Relaxed surfaces of Ta6N2C (P-31m)

Miller indices refer to the conventional cell with roughly a = 5.3 Å, c = 4.9 Å. A slab's termination, or an adsorbate's site, needn't be the most stable one. Unless it was free, the lattice is the bulk crystal's, which may come from another functional.

A (0001) slab (6 C, 12 N and 36 Ta atoms), relaxed in PBEsol:
54
Lattice="5.291 0 0 0 9.1642 0 0 0 29.657" pbc="T T F"
N 5.194 3.017 7.765
N 5.194 6.148 7.765
Ta 0.782 4.582 8.627
Ta 0.871 1.535 8.672
Ta 0.871 7.629 8.672
Ta 3.437 0 8.847
Ta 3.498 2.928 8.792
Ta 3.498 6.237 8.792
C 0.001 0 9.938
C 2.632 4.582 9.874
Ta 1.773 0 11.122
Ta 1.754 3.058 11.12
Ta 4.4 4.582 11.119
Ta 1.754 6.106 11.12
Ta 4.418 1.529 11.153
Ta 4.418 7.635 11.153
N 2.641 1.532 12.365
N 5.288 3.064 12.366
N 5.288 6.1 12.366
N 2.641 7.632 12.365
Ta 3.516 0 13.613
Ta 0.887 1.533 13.606
Ta 3.528 3.047 13.609
Ta 0.868 4.582 13.609
Ta 3.528 6.117 13.609
Ta 0.887 7.631 13.606
C 0.001 0 14.828
C 2.644 4.582 14.829
Ta 1.778 0 16.048
Ta 4.409 1.535 16.047
Ta 4.421 4.582 16.044
Ta 4.409 7.629 16.047
Ta 1.758 3.049 16.051
Ta 1.758 6.115 16.051
N 2.648 1.518 17.291
N 0.005 3.05 17.292
N 0.005 6.114 17.292
N 2.648 7.646 17.291
Ta 3.536 0 18.538
Ta 0.891 1.524 18.537
Ta 3.518 3.053 18.504
Ta 0.872 4.582 18.535
Ta 3.518 6.111 18.504
Ta 0.891 7.64 18.537
C 2.645 4.582 19.719
C 0.013 0 19.783
Ta 4.5 4.582 20.81
Ta 4.438 1.654 20.865
Ta 4.438 7.51 20.865
Ta 1.863 0 21.03
Ta 1.774 3.047 20.985
Ta 1.774 6.117 20.985
N 2.743 1.566 21.892
N 2.743 7.599 21.892

A (0001) slab (3 C, 6 N and 18 Ta atoms), relaxed in PBEsol with the first 9 atoms held:
27
Lattice="5.291 0 0 -2.6455 4.5821 0 0 0 28.4197" pbc="T T F"
Ta 3.521 0 12.369
Ta 0.885 1.533 12.369
Ta -1.76 3.049 12.369
C 0 0 13.591
Ta 1.77 0 14.813
Ta -0.885 1.533 14.813
Ta 1.76 3.049 14.813
N 2.645 1.527 16.051
N 0 3.055 16.051
Ta 3.461 0 7.525
Ta 0.915 1.585 7.525
Ta -1.73 2.997 7.525
C 0 0 8.644
Ta 1.754 0 9.907
Ta -0.877 1.519 9.907
Ta 1.768 3.063 9.907
N 2.645 1.527 11.124
N 0 3.055 11.124
Ta 3.52 0 17.292
Ta 0.886 1.534 17.292
Ta -1.76 3.048 17.292
C 0 0 18.483
Ta 1.818 0 19.711
Ta -0.909 1.575 19.711
Ta 1.736 3.007 19.711
N 2.645 1.527 20.638
N 0 3.055 20.638

A (10-11) slab (4 C, 8 N and 24 Ta atoms), relaxed in PBEsol with the first 15 atoms held:
36
Lattice="5.291 0 0 2.6455 6.7225 0 0 0 27.7462" pbc="T T F"
Ta 1.76 0.326 11.359
Ta 6.166 3.181 11.924
N 5.291 1.235 12.199
Ta 7.051 6.015 12.469
C 2.645 4.075 12.758
Ta 3.531 2.136 13.046
N 2.645 0.194 13.316
Ta 4.416 4.97 13.591
Ta 0.885 1.103 14.156
Ta 1.76 3.925 14.712
Ta 3.521 0.058 15.277
N 5.291 4.834 15.552
Ta 4.406 2.891 15.822
C 5.291 0.952 16.11
Ta 3.531 5.736 16.399
Ta 3.848 0.803 7.669
Ta 4.302 3.429 8.169
Ta 3.469 6.227 8.692
N 2.595 4.343 8.77
Ta 1.784 2.418 9.14
C 2.619 0.484 9.341
Ta 6.174 5.264 9.616
N 5.292 3.316 9.973
Ta 4.403 1.371 10.273
Ta 3.531 4.201 10.836
N 2.673 3.795 16.672
Ta 1.764 1.856 16.907
Ta 6.204 4.657 17.474
Ta 4.43 0.893 18.109
Ta 3.546 3.642 18.639
N 2.681 1.717 18.945
Ta 4.523 6.468 19.045
Ta 6.196 2.515 19.582
C 5.294 4.484 19.584
Ta 7.145 5.474 19.93
N 0.238 0.564 20.013

A (11-21) slab (10 C, 20 N and 60 Ta atoms), relaxed in PBEsol:
90
Lattice="7.2243 0 0 -2.8236 14.17 0 0 0 26.5495" pbc="T T F"
C 7.214 0.019 7.649
N -1.17 10.804 8.418
N 0.738 13.178 8.421
N 0.247 3.807 8.462
N 2.192 6.133 8.46
Ta -1.409 12.957 8.462
Ta 3.271 1.084 8.631
Ta 5.386 3.681 8.599
Ta 0.046 5.949 8.632
Ta 1.941 8.207 8.586
Ta 3.962 10.661 8.609
Ta 0.439 1.673 8.773
Ta 2.867 13.4 8.764
Ta 2.324 4.053 8.884
Ta 4.304 6.321 8.858
Ta -0.943 8.702 8.857
Ta 0.893 11.095 8.877
C 3.839 2.787 9.737
C 2.416 9.868 9.783
Ta 5.351 1.536 10.709
Ta -1.314 10.953 10.743
Ta 0.606 13.307 10.734
Ta 0.092 3.902 10.768
Ta 2.024 6.237 10.781
Ta 3.932 8.627 10.769
N 0.257 1.74 10.902
N 4.17 6.492 10.942
N -1.148 8.811 10.94
N 2.748 13.574 10.893
Ta 2.377 1.999 11.129
Ta 4.338 4.352 11.147
Ta 2.911 11.449 11.139
Ta -2.352 13.778 11.114
Ta -0.937 6.701 11.183
Ta 0.982 9.061 11.154
C -0.884 12.569 12.098
C 0.537 5.494 12.151
Ta 2.511 13.735 13.045
Ta 0.056 1.94 13.051
Ta 2.014 4.279 13.114
Ta 3.934 6.643 13.095
Ta -1.343 9.013 13.089
Ta 0.591 11.365 13.081
N 2.189 2.143 13.27
N 4.149 4.51 13.279
N 0.794 9.225 13.28
N 2.721 11.599 13.27
Ta 4.324 2.375 13.436
Ta 2.404 0.01 13.455
Ta 6.283 4.714 13.499
Ta 1.003 7.089 13.504
Ta 2.924 9.459 13.469
Ta 4.857 11.81 13.461
C 5.801 1.16 14.399
C 4.399 8.254 14.452
Ta 2 2.302 15.403
Ta 3.961 4.655 15.42
Ta -1.358 7.046 15.436
Ta 0.604 9.375 15.411
Ta 2.533 11.763 15.395
Ta -2.773 14.123 15.367
N 2.168 0.162 15.607
N 6.081 4.913 15.648
N 4.662 12.013 15.61
N 0.767 7.25 15.656
Ta 4.314 0.417 15.768
Ta 6.246 2.752 15.781
Ta 0.987 5.117 15.841
Ta 2.909 7.517 15.816
Ta 4.829 9.87 15.806
Ta -0.417 12.197 15.78
C 2.499 3.867 16.812
C 1.099 10.956 16.767
Ta 2.035 0.333 17.691
Ta 4.014 2.6 17.665
Ta 2.622 9.729 17.673
Ta 4.458 12.122 17.692
Ta 5.9 4.98 17.776
Ta 0.647 7.423 17.785
Ta 6.292 0.705 17.918
Ta 3.067 5.569 17.918
Ta -0.447 10.163 17.941
Ta 0.952 2.972 17.951
Ta 1.573 12.617 17.963
N 4.146 0.521 18.09
N 6.091 2.846 18.088
N 2.776 7.646 18.129
Ta 4.924 7.866 18.088
N 4.685 10.02 18.131
C -0.876 6.635 18.901

A (10-10) slab (3 C, 6 N and 18 Ta atoms), relaxed in PBEsol:
27
Lattice="4.919 0 0 0 5.291 0 0 0 27.13" pbc="T T F"
N 2.459 0 7.447
Ta 3.538 1.671 7.599
Ta 1.381 3.62 7.599
C 0 2.645 8.897
Ta 1.222 0.877 8.968
Ta 3.697 4.414 8.968
N 2.459 0 10.523
Ta 3.696 1.772 10.495
Ta 1.223 3.519 10.495
Ta 1.225 0.882 12.038
N 2.459 2.645 12.032
Ta 3.694 4.409 12.038
C 0 0 13.565
Ta 3.692 1.775 13.565
Ta 1.227 3.516 13.565
Ta 1.225 0.882 15.093
N 2.459 2.645 15.098
Ta 3.694 4.409 15.093
N 2.459 0 16.607
Ta 3.696 1.772 16.635
Ta 1.223 3.519 16.635
Ta 1.222 0.877 18.162
C 0 2.645 18.233
Ta 3.697 4.414 18.162
Ta 3.538 1.671 19.531
Ta 1.381 3.62 19.531
N 2.459 0 19.683

A (21-31) slab (7 C, 14 N and 42 Ta atoms), relaxed in PBEsol with the first 23 atoms held:
63
Lattice="7.2243 0 0 2.4632 10.105 0 0 0 26.2004" pbc="T T F"
N 5.55 0.22 10.989
Ta 0.457 0.484 11.117
Ta 3.937 7.761 11.398
Ta 8.214 8.294 11.67
Ta 2.006 5.466 11.951
N 4.138 5.729 12.078
Ta 6.27 5.987 12.216
C 4.401 9.633 12.351
Ta 7.293 3.173 12.485
N 2.2 3.431 12.623
Ta 4.332 3.694 12.751
Ta 5.348 0.867 13.032
Ta 2.402 1.4 13.303
Ta 5.881 8.677 13.584
N 8.013 8.94 13.712
Ta 2.92 9.198 13.85
C 5.812 2.739 13.984
Ta 3.944 6.384 14.119
N 6.075 6.642 14.257
Ta 8.207 6.905 14.384
Ta 1.999 4.078 14.665
Ta 6.277 4.611 14.937
Ta 7.293 1.783 15.218
N 7.443 3.809 7.641
C 9.641 10.06 7.644
Ta 5.443 3.544 7.775
Ta 2.189 4.134 8.007
Ta 3.274 1.358 8.33
Ta 7.649 1.827 8.444
N 6.023 9.396 8.636
Ta 3.906 9.204 8.738
Ta 8.12 9.696 8.932
C 3.822 3.276 9.068
Ta 2.038 6.9 9.339
N 4.121 7.165 9.259
Ta 6.188 7.48 9.571
Ta 7.269 4.555 9.723
Ta 4.328 5.153 9.97
Ta 5.323 2.26 10.31
N 7.47 2.509 10.456
Ta 2.376 2.813 10.589
C 7.715 6.427 10.681
Ta 5.894 10.034 10.868
N 2.186 2.045 15.37
Ta 4.323 2.323 15.472
C 2.498 5.946 15.664
Ta 7.835 9.558 15.743
N 2.755 9.865 15.879
Ta 4.906 10.093 16.018
Ta 5.889 7.207 16.374
Ta 2.946 7.815 16.621
Ta 4.014 4.888 16.78
Ta 8.181 5.462 17.035
N 6.096 5.201 17.085
C 6.407 9.097 17.277
Ta 2.066 2.688 17.367
Ta 6.321 3.154 17.493
N 4.181 2.978 17.705
Ta 7.305 0.436 17.85
Ta 4.45 0.926 18.043
Ta 8.036 8.261 18.349
Ta 4.773 8.905 18.574
N 2.782 8.613 18.71

A (20-21) slab (5 C, 10 N and 30 Ta atoms), relaxed in PBEsol:
45
Lattice="5.291 0 0 2.6455 10.8527 0 0 0 24.9545" pbc="T T F"
Ta 4.339 10.772 7.694
N 5.264 0.874 7.99
Ta 3.577 7.872 8.045
C 5.344 8.956 8.194
Ta 4.28 4.938 8.335
Ta 3.671 2.018 8.543
N 2.588 6.069 8.552
Ta 7.063 10.002 8.854
Ta 6.191 7.192 9.167
Ta 1.802 4.355 9.56
Ta 0.882 1.421 9.877
N 5.304 5.414 10.06
C 2.632 2.535 10.337
Ta 4.395 9.407 10.25
Ta 3.546 6.521 10.596
N 2.625 10.504 10.768
Ta 4.412 3.626 10.907
Ta 3.508 0.78 11.262
Ta 7.033 8.737 11.613
Ta 6.176 5.871 11.95
N 5.289 9.871 12.152
Ta 1.773 2.978 12.291
C 2.645 6.984 12.477
Ta 0.872 0.136 12.664
N 5.293 4.096 12.802
Ta 4.406 8.096 13.004
Ta 3.548 5.23 13.342
Ta 4.429 2.334 13.692
Ta 6.169 10.341 14.048
N 2.666 3.463 14.186
Ta 7.036 7.446 14.358
C 5.305 0.579 14.617
Ta 6.186 4.56 14.704
N 5.277 8.553 14.895
Ta 1.763 1.693 15.077
Ta 3.489 9.612 15.395
Ta 4.39 6.775 15.787
Ta 3.519 3.965 16.1
Ta 4.265 1.096 16.412
N 2.703 7.898 16.403
Ta 6.302 9.029 16.619
C 5.238 5.011 16.76
Ta 1.714 6.095 16.909
N 2.673 2.24 16.965
Ta 0.952 3.195 17.26

A (2-1-12) slab (6 C, 12 N and 36 Ta atoms), relaxed in PBEsol:
54
Lattice="7.2243 0 0 0 9.1642 0 0 0 24.5046" pbc="T T F"
C 3.444 0 7.545
Ta 2.075 4.582 7.61
Ta 1.845 1.542 7.659
Ta 1.845 7.622 7.659
N 7.029 1.548 7.794
N 7.029 7.616 7.794
Ta 4.945 1.484 8.112
Ta 4.681 4.582 8.137
Ta 4.945 7.68 8.112
Ta 7.127 0 9.233
Ta 7.136 3.091 9.216
Ta 7.136 6.073 9.216
N 5.016 3.057 9.545
N 5.016 6.107 9.545
C 1.423 4.582 9.59
Ta 2.932 0 9.835
Ta 2.884 3.039 9.87
Ta 2.884 6.125 9.87
Ta 5.234 1.547 11.056
Ta 5.202 4.582 11.066
Ta 5.234 7.617 11.056
C 6.706 0 11.332
N 3.098 1.519 11.361
N 3.098 7.645 11.361
Ta 0.958 1.535 11.62
Ta 0.922 4.582 11.647
Ta 0.958 7.629 11.62
Ta 3.313 0 12.858
Ta 3.277 3.047 12.885
Ta 3.277 6.117 12.885
N 1.137 3.063 13.143
N 1.137 6.101 13.143
C 4.753 4.582 13.172
Ta 6.257 0 13.438
Ta 6.226 3.035 13.449
Ta 6.226 6.13 13.449
Ta 1.351 1.543 14.635
Ta 1.351 7.621 14.635
Ta 1.304 4.582 14.67
C 2.812 0 14.914
N 6.444 1.525 14.96
N 6.444 7.639 14.96
Ta 4.324 1.491 15.289
Ta 4.333 4.582 15.272
Ta 4.324 7.673 15.289
Ta 6.778 0 16.368
Ta 6.515 3.098 16.392
Ta 6.515 6.066 16.392
N 4.43 3.034 16.71
N 4.43 6.13 16.71
Ta 2.391 3.04 16.845
Ta 2.391 6.124 16.845
Ta 2.161 0 16.894
C 0.791 4.582 16.96

A (11-22) slab (6 C, 12 N and 36 Ta atoms), relaxed in PBEsol with the first 24 atoms held:
54
Lattice="7.2243 0 0 0 9.1642 0 0 0 25.4042" pbc="T T F"
Ta 1.603 0 10.742
Ta 1.596 3.049 10.749
Ta 1.596 6.115 10.749
C 6.699 0 11.053
N 3.086 1.527 11.053
N 3.086 7.637 11.053
Ta 4.57 0 11.363
Ta 4.577 3.049 11.356
Ta 4.577 6.115 11.356
Ta 6.89 4.582 12.544
Ta 6.883 1.533 12.55
Ta 6.883 7.631 12.55
N 1.149 3.055 12.854
C 4.761 4.582 12.854
N 1.149 6.109 12.854
Ta 2.64 1.533 13.157
Ta 2.633 4.582 13.164
Ta 2.64 7.631 13.157
Ta 4.952 0 14.345
Ta 4.945 3.049 14.352
Ta 4.945 6.115 14.352
C 2.824 0 14.655
N 6.436 1.527 14.655
N 6.436 7.637 14.655
C 3.243 0 7.639
N 0.086 1.61 7.579
N 0.086 7.554 7.579
Ta 1.181 0 7.832
Ta 1.327 3.072 7.922
Ta 1.327 6.093 7.922
Ta 3.57 1.549 8.948
Ta 3.57 7.615 8.948
Ta 3.596 4.582 9.076
N 5.066 3.074 9.17
N 5.066 6.091 9.17
C 1.477 4.582 9.341
Ta 6.527 1.546 9.495
Ta 6.527 7.618 9.495
Ta 6.501 4.582 9.568
Ta 0.671 3.084 14.934
Ta 0.671 6.081 14.934
Ta 0.717 0 14.959
Ta 3.017 1.561 16.152
Ta 3.029 4.582 16.153
Ta 3.017 7.603 16.152
C 0.856 4.582 16.549
N 4.468 3.053 16.587
N 4.468 6.112 16.587
Ta 5.982 1.566 16.69
Ta 5.933 4.582 16.659
Ta 5.982 7.598 16.69
Ta 0.98 2.774 17.636
Ta 0.98 6.39 17.636
Ta 1.034 0 17.723

A (2-1-11) slab (10 C, 20 N and 60 Ta atoms), relaxed in PBEsol:
90
Lattice="7.2243 0 0 -2.8236 14.17 0 0 0 26.5495" pbc="T T F"
N 2.17 8.034 7.642
N 4.16 10.479 7.634
C 1.959 4.303 8.412
C 0.569 11.412 8.367
Ta 2.196 2.187 8.549
Ta 0.832 9.249 8.49
Ta 2.728 11.625 8.456
Ta 4.097 4.438 8.555
Ta -1.247 6.885 8.604
Ta 3.732 8.799 8.627
Ta -2.67 14.097 8.567
Ta 5.076 1.746 8.834
Ta 1.783 6.433 8.8
Ta -1.573 11.205 8.767
Ta -0.127 4.049 8.906
Ta 0.355 13.512 8.875
N 1.706 0.573 9.804
N 5.584 5.271 9.807
N 0.291 7.646 9.768
N 4.179 12.414 9.766
Ta 4.047 6.539 10.733
Ta -1.23 8.927 10.718
Ta 0.719 11.29 10.724
Ta 0.188 1.822 10.776
Ta 2.134 4.158 10.754
Ta 2.642 13.634 10.76
C 5.274 1.594 10.942
C 3.869 8.684 10.862
Ta -0.178 6.079 11.148
Ta 1.764 8.449 11.116
Ta 3.694 10.802 11.108
Ta -1.607 13.164 11.146
Ta 3.151 1.338 11.178
Ta 5.112 3.718 11.18
N 1.676 2.57 12.136
N 3.616 4.933 12.12
N 0.272 9.67 12.085
N 2.202 12.019 12.099
Ta -1.216 10.883 13.047
Ta 5.461 1.442 13.098
Ta 0.192 3.791 13.097
Ta 2.129 6.148 13.066
Ta 4.064 8.519 13.054
Ta 0.715 13.238 13.085
C 0 5.927 13.275
C -1.412 13.012 13.275
Ta 1.216 0.97 13.503
Ta 3.161 3.335 13.495
Ta 5.095 5.706 13.483
Ta -0.192 8.062 13.453
Ta 1.764 10.412 13.451
Ta 3.685 12.785 13.464
N 3.608 6.92 14.429
N -1.676 9.284 14.414
N -0.272 2.184 14.464
N 2.199 14.005 14.451
Ta 3.531 1.052 15.441
Ta 5.46 3.405 15.434
Ta 0.178 5.774 15.401
Ta 2.112 8.136 15.369
Ta 4.073 10.515 15.372
Ta -1.216 12.859 15.403
C 1.95 10.26 15.608
C 3.355 3.17 15.688
Ta 6.505 0.564 15.826
Ta 1.23 2.926 15.831
Ta 3.177 5.314 15.817
Ta 5.09 7.695 15.796
Ta -0.188 10.032 15.774
Ta 1.758 12.389 15.789
N 1.64 6.582 16.742
N -1.706 11.281 16.746
N -0.291 4.207 16.781
N 0.221 13.61 16.784
Ta 0.127 7.804 17.643
Ta 5.441 5.421 17.75
Ta 2.148 10.107 17.716
Ta 4.045 12.512 17.674
Ta 1.573 0.648 17.782
Ta 3.493 3.055 17.923
Ta 1.247 4.968 17.946
Ta 3.127 7.416 17.994
Ta 5.028 9.666 18.001
Ta -0.154 11.927 17.982
Ta 4.496 0.229 18.094
Ta 6.392 2.604 18.059
C 5.265 7.551 18.137
C 6.655 0.442 18.183
N 3.064 1.375 18.916
N 5.054 3.82 18.908

A (10-11) slab (8 C, 16 N and 48 Ta atoms), relaxed in PBEsol:
72
Lattice="7.2243 0 0 -3.3493 9.8469 0 0 0 28.8679" pbc="T T F"
Ta 1.324 1.123 7.713
Ta 0.22 9.574 8.199
N 5.079 0.965 8.793
N -0.141 5.89 8.82
Ta 3.196 9.268 8.754
Ta 1.162 4.338 8.862
Ta 3.553 2.407 9.239
C 3.449 7.189 9.222
Ta -1.633 7.296 9.184
C 1.429 2.297 9.413
Ta -0.733 2.22 9.742
Ta 1.306 7.17 9.671
N 5.016 3.729 9.909
N -0.244 8.645 9.986
Ta 3.561 5.264 10.197
Ta 1.617 0.338 10.32
Ta -0.775 5.037 10.743
Ta 4.545 0.125 10.851
Ta 1.636 3.141 11.391
Ta 3.56 8.119 11.35
Ta -0.696 7.858 11.93
Ta 4.55 2.953 11.95
N 3.092 4.507 12.183
N -2.196 9.391 12.232
Ta 1.607 6.016 12.429
Ta -0.341 1.092 12.48
C -0.521 5.879 12.729
C 4.762 0.987 12.785
Ta 4.576 5.779 13.043
Ta 2.634 0.863 13.085
N 1.143 2.391 13.345
N 3.081 7.3 13.303
Ta -0.342 3.917 13.575
Ta 1.606 8.839 13.582
Ta -2.648 8.601 14.145
Ta 2.632 3.721 14.17
Ta 4.946 1.866 14.723
Ta -0.334 6.747 14.698
Ta 0.692 1.628 15.286
Ta 2.64 6.55 15.293
N 1.155 8.077 15.522
N -0.783 3.167 15.565
Ta 4.946 4.688 15.825
Ta -0.336 9.605 15.783
C 2.819 4.588 16.139
C -2.464 9.481 16.083
Ta 0.691 4.452 16.439
Ta 2.639 9.376 16.388
N 4.494 1.076 16.636
N -0.795 5.961 16.685
Ta 2.994 2.609 16.938
Ta -2.252 7.515 16.917
Ta 5.963 2.348 17.518
Ta 0.661 7.326 17.477
Ta 1.102 0.496 18.017
Ta 3.073 5.431 18.125
Ta 4.03 0.282 18.547
Ta -1.263 5.204 18.671
N 2.542 1.822 18.882
N 4.506 6.739 18.959
Ta 3.03 8.248 19.126
Ta 0.992 3.297 19.197
C 0.869 8.171 19.455
C 6.073 3.278 19.646
Ta -1.255 8.06 19.629
Ta 3.931 3.171 19.684
N 2.439 4.577 20.048
Ta 1.136 6.13 20.006
Ta 6.326 1.199 20.114
N -2.781 9.502 20.074
Ta 2.078 0.894 20.668
Ta 0.974 9.344 21.155
